Relaxed structures from a DFT study of TaI2 adsorbed on Al-terminated Al3Ta(110)

They can include metastable forms and reference structures, such as a clean host or a free molecule. Learned potentials proposed many of the starting structures, and made any amorphous part.

A slab (Al66I2Ta19), relaxed in rev-vdW-DF2 with the first 48 atoms held:
87
Lattice="10.8783 0 0 -2.7196 12.8247 0 0 0 25" pbc="T T F"
Al 1.36 2.138 6
Al 4.079 2.138 6
Al 6.799 2.138 6
Al 9.518 2.138 6
Al -1.36 6.412 6
Al 1.36 6.412 6
Al 4.079 6.412 6
Al 6.799 6.412 6
Al -1.36 10.687 6
Al 1.36 10.687 6
Al 4.079 10.687 6
Al 6.799 10.687 6
Al 0 0 7.36
Ta 2.72 0 7.36
Al 5.439 0 7.36
Ta 8.159 0 7.36
Ta 0 4.275 7.36
Al 2.72 4.275 7.36
Ta 5.439 4.275 7.36
Al 8.159 4.275 7.36
Al 0 8.55 7.36
Ta 2.72 8.55 7.36
Al 5.439 8.55 7.36
Ta 8.159 8.55 7.36
Al 1.36 2.138 8.72
Al 4.079 2.138 8.72
Al 6.799 2.138 8.72
Al 9.518 2.138 8.72
Al -1.36 6.412 8.72
Al 1.36 6.412 8.72
Al 4.079 6.412 8.72
Al 6.799 6.412 8.72
Al -1.36 10.687 8.72
Al 1.36 10.687 8.72
Al 4.079 10.687 8.72
Al 6.799 10.687 8.72
Ta 0 0 10.079
Al 2.72 0 10.079
Ta 5.439 0 10.079
Al 8.159 0 10.079
Al 0 4.275 10.079
Ta 2.72 4.275 10.079
Al 5.439 4.275 10.079
Ta 8.159 4.275 10.079
Ta 0 8.55 10.079
Al 2.72 8.55 10.079
Ta 5.439 8.55 10.079
Al 8.159 8.55 10.079
Al 1.361 2.139 11.408
Al 4.078 2.139 11.409
Al 6.798 2.143 11.437
Al 9.52 2.143 11.439
Al -1.359 6.41 11.415
Al 1.36 6.412 11.416
Al 4.078 6.415 11.415
Al 6.799 6.412 11.416
Al -1.358 10.685 11.409
Al 1.358 10.686 11.408
Al 4.078 10.682 11.438
Al 6.8 10.681 11.435
Ta 8.159 -0.001 12.699
Ta 2.719 0 12.774
Ta 0.002 4.257 12.8
Ta 5.438 4.265 12.803
Ta 2.718 8.568 12.801
Ta 8.159 8.56 12.803
Al 5.436 0.003 12.963
Al 2.719 4.274 13.004
Al 8.159 4.262 12.996
Al 0.001 8.551 13.005
Al 5.438 8.561 12.996
Al -2.717 12.823 12.963
Al 1.375 2.131 14.059
Al 4.064 2.132 14.06
Al -1.356 6.412 14.059
Al 1.36 6.412 14.056
Al 4.075 6.413 14.06
Al 6.799 6.412 14.061
Al -1.345 10.693 14.06
Al 1.344 10.695 14.059
Al 6.798 2.158 14.166
Al 9.518 2.154 14.168
Al 4.079 10.67 14.165
Al 6.8 10.667 14.163
Ta 8.158 -0.001 15.365
I 5.952 0.016 16.987
I 7.644 12.763 16.987

A slab (Al66I2Ta19), relaxed in rev-vdW-DF2 with the first 48 atoms held:
87
Lattice="10.8783 0 0 -2.7196 12.8247 0 0 0 25" pbc="T T F"
Al 1.36 2.138 6
Al 4.079 2.138 6
Al 6.799 2.138 6
Al 9.518 2.138 6
Al -1.36 6.412 6
Al 1.36 6.412 6
Al 4.079 6.412 6
Al 6.799 6.412 6
Al -1.36 10.687 6
Al 1.36 10.687 6
Al 4.079 10.687 6
Al 6.799 10.687 6
Al 0 0 7.36
Ta 2.72 0 7.36
Al 5.439 0 7.36
Ta 8.159 0 7.36
Ta 0 4.275 7.36
Al 2.72 4.275 7.36
Ta 5.439 4.275 7.36
Al 8.159 4.275 7.36
Al 0 8.55 7.36
Ta 2.72 8.55 7.36
Al 5.439 8.55 7.36
Ta 8.159 8.55 7.36
Al 1.36 2.138 8.72
Al 4.079 2.138 8.72
Al 6.799 2.138 8.72
Al 9.518 2.138 8.72
Al -1.36 6.412 8.72
Al 1.36 6.412 8.72
Al 4.079 6.412 8.72
Al 6.799 6.412 8.72
Al -1.36 10.687 8.72
Al 1.36 10.687 8.72
Al 4.079 10.687 8.72
Al 6.799 10.687 8.72
Ta 0 0 10.079
Al 2.72 0 10.079
Ta 5.439 0 10.079
Al 8.159 0 10.079
Al 0 4.275 10.079
Ta 2.72 4.275 10.079
Al 5.439 4.275 10.079
Ta 8.159 4.275 10.079
Ta 0 8.55 10.079
Al 2.72 8.55 10.079
Ta 5.439 8.55 10.079
Al 8.159 8.55 10.079
Al 1.361 2.131 11.436
Al 4.081 2.135 11.409
Al 6.797 2.136 11.408
Al 9.518 2.132 11.439
Al -1.361 6.419 11.436
Al 1.361 6.418 11.439
Al 4.081 6.414 11.408
Al 6.797 6.414 11.409
Al -1.36 10.687 11.416
Al 1.361 10.685 11.415
Al 4.079 10.687 11.416
Al 6.798 10.69 11.415
Ta 0 4.275 12.698
Ta 2.72 0.01 12.803
Ta 8.157 0.018 12.8
Ta 5.439 4.275 12.774
Ta 2.721 8.532 12.8
Ta 8.158 8.54 12.803
Al -0.001 0.012 12.996
Al 5.44 0.001 13.004
Al 2.722 4.273 12.963
Al 8.156 4.277 12.963
Al 0.001 8.538 12.996
Al 5.438 8.549 13.004
Al 4.094 2.143 14.06
Al 6.783 2.145 14.059
Al 4.095 6.405 14.059
Al 6.784 6.407 14.06
Al -1.36 10.687 14.061
Al 1.364 10.687 14.06
Al 4.079 10.687 14.056
Al 6.795 10.688 14.06
Al 1.361 2.117 14.164
Al 9.518 2.121 14.167
Al -1.361 6.433 14.164
Al 1.36 6.429 14.168
Ta 0 4.275 15.364
I 2.206 4.228 16.986
I 8.672 4.321 16.985

A slab (Al66I2Ta19), relaxed in rev-vdW-DF2 with the first 48 atoms held:
87
Lattice="10.8783 0 0 -2.7196 12.8247 0 0 0 25" pbc="T T F"
Al 1.36 2.138 6
Al 4.079 2.138 6
Al 6.799 2.138 6
Al 9.518 2.138 6
Al -1.36 6.412 6
Al 1.36 6.412 6
Al 4.079 6.412 6
Al 6.799 6.412 6
Al -1.36 10.687 6
Al 1.36 10.687 6
Al 4.079 10.687 6
Al 6.799 10.687 6
Al 0 0 7.36
Ta 2.72 0 7.36
Al 5.439 0 7.36
Ta 8.159 0 7.36
Ta 0 4.275 7.36
Al 2.72 4.275 7.36
Ta 5.439 4.275 7.36
Al 8.159 4.275 7.36
Al 0 8.55 7.36
Ta 2.72 8.55 7.36
Al 5.439 8.55 7.36
Ta 8.159 8.55 7.36
Al 1.36 2.138 8.72
Al 4.079 2.138 8.72
Al 6.799 2.138 8.72
Al 9.518 2.138 8.72
Al -1.36 6.412 8.72
Al 1.36 6.412 8.72
Al 4.079 6.412 8.72
Al 6.799 6.412 8.72
Al -1.36 10.687 8.72
Al 1.36 10.687 8.72
Al 4.079 10.687 8.72
Al 6.799 10.687 8.72
Ta 0 0 10.079
Al 2.72 0 10.079
Ta 5.439 0 10.079
Al 8.159 0 10.079
Al 0 4.275 10.079
Ta 2.72 4.275 10.079
Al 5.439 4.275 10.079
Ta 8.159 4.275 10.079
Ta 0 8.55 10.079
Al 2.72 8.55 10.079
Ta 5.439 8.55 10.079
Al 8.159 8.55 10.079
Al 1.359 2.14 11.415
Al 4.079 2.138 11.416
Al 6.8 2.135 11.415
Al 9.518 2.138 11.416
Al 1.359 6.407 11.44
Al 4.08 6.406 11.436
Al 6.8 6.411 11.409
Al 9.517 6.411 11.408
Al -1.361 10.689 11.409
Al 1.359 10.694 11.435
Al 4.08 10.693 11.439
Al 6.8 10.689 11.408
Ta 2.719 8.55 12.699
Ta -0.002 4.292 12.801
Ta 5.44 4.285 12.802
Ta 8.159 8.55 12.774
Ta 0 12.814 12.803
Ta 5.441 12.807 12.8
Al 2.719 4.287 12.997
Al 8.16 4.275 13.004
Al 5.442 8.547 12.964
Al -0.003 8.552 12.963
Al 2.721 12.813 12.997
Al 8.158 12.823 13.004
Al 1.356 2.138 14.06
Al 4.08 2.137 14.061
Al 6.803 2.137 14.06
Al 9.519 2.137 14.056
Al 6.814 6.417 14.06
Al 9.503 6.42 14.059
Al -1.375 10.682 14.06
Al 6.815 10.679 14.059
Al 1.36 6.397 14.169
Al 4.081 6.392 14.164
Al 1.359 10.708 14.162
Al 4.08 10.703 14.167
Ta 2.72 8.551 15.365
I 4.923 8.498 16.989
I 0.514 8.627 16.985

A slab (Al66I2Ta19), relaxed in rev-vdW-DF2 with the first 48 atoms held:
87
Lattice="10.8783 0 0 -2.7196 12.8247 0 0 0 25" pbc="T T F"
Al 1.36 2.138 6
Al 4.079 2.138 6
Al 6.799 2.138 6
Al 9.518 2.138 6
Al -1.36 6.412 6
Al 1.36 6.412 6
Al 4.079 6.412 6
Al 6.799 6.412 6
Al -1.36 10.687 6
Al 1.36 10.687 6
Al 4.079 10.687 6
Al 6.799 10.687 6
Al 0 0 7.36
Ta 2.72 0 7.36
Al 5.439 0 7.36
Ta 8.159 0 7.36
Ta 0 4.275 7.36
Al 2.72 4.275 7.36
Ta 5.439 4.275 7.36
Al 8.159 4.275 7.36
Al 0 8.55 7.36
Ta 2.72 8.55 7.36
Al 5.439 8.55 7.36
Ta 8.159 8.55 7.36
Al 1.36 2.138 8.72
Al 4.079 2.138 8.72
Al 6.799 2.138 8.72
Al 9.518 2.138 8.72
Al -1.36 6.412 8.72
Al 1.36 6.412 8.72
Al 4.079 6.412 8.72
Al 6.799 6.412 8.72
Al -1.36 10.687 8.72
Al 1.36 10.687 8.72
Al 4.079 10.687 8.72
Al 6.799 10.687 8.72
Ta 0 0 10.079
Al 2.72 0 10.079
Ta 5.439 0 10.079
Al 8.159 0 10.079
Al 0 4.275 10.079
Ta 2.72 4.275 10.079
Al 5.439 4.275 10.079
Ta 8.159 4.275 10.079
Ta 0 8.55 10.079
Al 2.72 8.55 10.079
Ta 5.439 8.55 10.079
Al 8.159 8.55 10.079
Al 1.359 2.14 11.415
Al 4.08 2.138 11.416
Al 6.8 2.135 11.415
Al 9.519 2.137 11.416
Al 1.359 6.407 11.439
Al 4.081 6.406 11.436
Al 6.801 6.41 11.409
Al 9.517 6.411 11.408
Al -1.361 10.689 11.409
Al 1.359 10.694 11.435
Al 4.08 10.693 11.439
Al 6.801 10.689 11.408
Ta 2.72 8.55 12.699
Ta -0.001 4.292 12.801
Ta 5.44 4.285 12.803
Ta 8.159 8.55 12.773
Ta 0 12.815 12.803
Ta 5.441 12.807 12.801
Al -0.001 -0.001 13.004
Al 2.719 4.287 12.996
Al 8.16 4.275 13.005
Al 5.442 8.547 12.963
Al -0.002 8.552 12.963
Al 2.721 12.813 12.996
Al 1.356 2.138 14.06
Al 4.08 2.138 14.061
Al 6.804 2.137 14.06
Al 9.519 2.137 14.056
Al 6.815 6.417 14.06
Al 9.503 6.42 14.059
Al -1.375 10.682 14.06
Al 6.815 10.68 14.059
Al 1.36 6.396 14.166
Al 4.081 6.392 14.164
Al 1.359 10.708 14.163
Al 4.08 10.704 14.167
Ta 2.721 8.55 15.365
I 4.929 8.51 16.984
I 0.514 8.61 16.984

A slab (Al66I2Ta19), relaxed in rev-vdW-DF2 with the first 48 atoms held:
87
Lattice="10.8783 0 0 -2.7196 12.8247 0 0 0 25" pbc="T T F"
Al 1.36 2.138 6
Al 4.079 2.138 6
Al 6.799 2.138 6
Al 9.518 2.138 6
Al -1.36 6.412 6
Al 1.36 6.412 6
Al 4.079 6.412 6
Al 6.799 6.412 6
Al -1.36 10.687 6
Al 1.36 10.687 6
Al 4.079 10.687 6
Al 6.799 10.687 6
Al 0 0 7.36
Ta 2.72 0 7.36
Al 5.439 0 7.36
Ta 8.159 0 7.36
Ta 0 4.275 7.36
Al 2.72 4.275 7.36
Ta 5.439 4.275 7.36
Al 8.159 4.275 7.36
Al 0 8.55 7.36
Ta 2.72 8.55 7.36
Al 5.439 8.55 7.36
Ta 8.159 8.55 7.36
Al 1.36 2.138 8.72
Al 4.079 2.138 8.72
Al 6.799 2.138 8.72
Al 9.518 2.138 8.72
Al -1.36 6.412 8.72
Al 1.36 6.412 8.72
Al 4.079 6.412 8.72
Al 6.799 6.412 8.72
Al -1.36 10.687 8.72
Al 1.36 10.687 8.72
Al 4.079 10.687 8.72
Al 6.799 10.687 8.72
Ta 0 0 10.079
Al 2.72 0 10.079
Ta 5.439 0 10.079
Al 8.159 0 10.079
Al 0 4.275 10.079
Ta 2.72 4.275 10.079
Al 5.439 4.275 10.079
Ta 8.159 4.275 10.079
Ta 0 8.55 10.079
Al 2.72 8.55 10.079
Ta 5.439 8.55 10.079
Al 8.159 8.55 10.079
Al 1.359 2.144 11.436
Al 4.08 2.143 11.439
Al 6.8 2.139 11.408
Al 9.517 2.139 11.409
Al -1.361 6.415 11.415
Al 1.36 6.412 11.416
Al 4.08 6.41 11.415
Al 6.799 6.412 11.416
Al -1.361 10.682 11.439
Al 1.361 10.681 11.436
Al 4.081 10.685 11.409
Al 6.797 10.685 11.408
Ta 2.72 0 12.699
Ta 8.159 0 12.774
Ta 0 4.265 12.803
Ta 5.441 4.257 12.8
Ta 2.72 8.56 12.803
Ta 8.157 8.568 12.8
Al 10.875 0.002 12.963
Al 2.72 4.263 12.997
Al 8.158 4.274 13.004
Al -0.001 8.562 12.996
Al 5.44 8.55 13.004
Al 2.722 12.822 12.963
Al 6.815 2.13 14.059
Al 9.503 2.132 14.06
Al 1.36 6.412 14.061
Al 4.083 6.412 14.06
Al 6.799 6.412 14.056
Al 9.515 6.413 14.06
Al 4.095 10.693 14.06
Al 6.783 10.695 14.059
Al 1.359 2.158 14.164
Al 4.079 2.154 14.167
Al -1.36 10.671 14.168
Al 1.361 10.667 14.164
Ta 2.72 0 15.365
I 0.514 0.052 16.986
I 2.207 12.78 16.986
